Relaxed structures: Fm-3m Pb(100) on Fm-3m SrSe(100)

8 cells of Pb(100) on 5 of SrSe(100), with [010] along [01-3]; the film is strained by −0.4% and −0.4% in the plane and +0.9% along its normal. The learned potential PET-MAD placed the film on the substrate, for up to three pairs of terminations. DFT then relaxed up to 6 Å on each side of the interface, with the rest of the substrate held and the rest of the film rigid, and the same atoms of each slab alone.

The interface (Pb40Se30Sr30), relaxed in r2SCAN+rVV10:
100
Lattice="4.4203 8.8405 0 -8.8405 4.4203 0 0 0 43.2" pbc="T T F"
Se 0.001 0.004 7.175
Se -4.42 4.425 7.175
Se 0.001 4.425 7.175
Se -4.42 8.845 7.175
Se 0.001 8.845 7.175
Sr -2.209 2.214 7.257
Sr -6.629 6.634 7.257
Sr -2.209 6.634 7.257
Sr 2.212 6.634 7.257
Sr -2.209 11.054 7.257
Se -2.21 2.214 10.32
Sr -8.835 4.425 10.294
Sr -4.415 4.425 10.294
Sr 0.005 4.425 10.294
Se -6.63 6.634 10.32
Se -2.21 6.634 10.32
Se 2.211 6.634 10.32
Sr -4.415 8.845 10.294
Sr 0.005 8.845 10.294
Se -2.21 11.054 10.32
Se 0 0 13.43
Sr -2.21 2.21 13.43
Se -4.42 4.42 13.43
Se 0 4.42 13.43
Sr -6.63 6.63 13.43
Sr -2.21 6.63 13.43
Sr 2.21 6.63 13.43
Se -4.42 8.841 13.43
Se 0 8.841 13.43
Sr -2.21 11.051 13.43
Sr 0 0 16.556
Se -2.21 2.21 16.556
Sr -4.42 4.42 16.556
Sr 0 4.42 16.556
Se -6.63 6.63 16.556
Se -2.21 6.63 16.556
Se 2.21 6.63 16.556
Sr -4.42 8.841 16.556
Sr 0 8.841 16.556
Se -2.21 11.051 16.556
Sr -2.216 2.212 19.683
Se -4.424 4.419 19.682
Se -0.005 4.423 19.681
Sr -6.635 6.629 19.688
Sr -2.212 6.629 19.669
Sr 2.205 6.633 19.68
Se -4.424 8.841 19.682
Se -0.006 8.841 19.682
Se 4.413 8.839 19.679
Sr -2.218 11.048 19.676
Sr -0.009 0.021 22.78
Se -2.228 2.22 22.803
Sr -4.445 4.42 22.784
Sr 0.018 4.405 22.784
Se -6.636 6.625 22.79
Se -2.207 6.626 22.782
Se 2.202 6.643 22.803
Sr -4.447 8.819 22.783
Sr -0.006 8.854 22.781
Se -2.231 11.039 22.796
Pb -1.472 6.753 25.853
Pb 1.844 7.706 25.937
Pb -2.417 10.065 25.9
Pb -3.546 2.177 25.972
Pb -0.339 3.464 26.246
Pb -4.652 5.559 26.226
Pb -5.761 8.945 26.201
Pb -8.085 4.424 26.273
Pb -1.477 1.157 28.422
Pb -5.807 3.317 28.43
Pb -6.926 6.704 28.371
Pb -2.511 4.495 28.504
Pb 0.788 5.649 28.47
Pb -3.568 7.818 28.477
Pb -0.31 8.898 28.503
Pb -4.729 11.103 28.5
Pb -3.612 2.272 31.06
Pb -0.297 3.377 31.06
Pb -8.033 4.482 31.06
Pb -4.717 5.587 31.06
Pb -1.402 6.692 31.06
Pb 1.913 7.797 31.06
Pb -5.822 8.902 31.06
Pb -2.507 10.007 31.06
Pb -1.404 1.163 33.641
Pb -5.824 3.373 33.641
Pb -2.509 4.478 33.641
Pb 0.806 5.583 33.641
Pb -6.929 6.688 33.641
Pb -3.614 7.793 33.641
Pb -0.299 8.898 33.641
Pb -4.719 11.108 33.641
Pb -3.612 2.27 36.03
Pb -0.297 3.375 36.03
Pb -8.033 4.48 36.03
Pb -4.718 5.585 36.03
Pb -1.402 6.691 36.03
Pb 1.913 7.795 36.03
Pb -5.823 8.901 36.03
Pb -2.507 10.006 36.03

The strained slab of Fm-3m Pb(100) alone (Pb40), relaxed in r2SCAN+rVV10:
40
Lattice="4.4203 8.8405 0 -8.8405 4.4203 0 0 0 23.04" pbc="T T F"
Pb -3.635 2.272 6.547
Pb -0.32 3.377 6.547
Pb -8.056 4.482 6.547
Pb -4.74 5.587 6.547
Pb -1.425 6.692 6.547
Pb 1.89 7.797 6.547
Pb -5.846 8.902 6.547
Pb -2.53 10.007 6.547
Pb -1.433 1.154 8.868
Pb -5.853 3.364 8.868
Pb -2.538 4.469 8.868
Pb 0.777 5.574 8.868
Pb -6.958 6.679 8.868
Pb -3.643 7.784 8.868
Pb -0.328 8.889 8.868
Pb -4.748 11.099 8.868
Pb -3.635 2.272 11.513
Pb -0.319 3.378 11.513
Pb -8.055 4.483 11.513
Pb -4.74 5.588 11.513
Pb -1.425 6.693 11.513
Pb 1.891 7.798 11.513
Pb -5.845 8.903 11.513
Pb -2.53 10.008 11.513
Pb -1.426 1.164 14.094
Pb -5.846 3.374 14.094
Pb -2.531 4.479 14.094
Pb 0.784 5.584 14.094
Pb -6.951 6.689 14.094
Pb -3.636 7.794 14.094
Pb -0.321 8.899 14.094
Pb -4.741 11.109 14.094
Pb -3.635 2.271 16.482
Pb -0.32 3.376 16.482
Pb -8.055 4.481 16.482
Pb -4.74 5.586 16.482
Pb -1.425 6.691 16.482
Pb 1.891 7.797 16.482
Pb -5.845 8.902 16.482
Pb -2.53 10.007 16.482
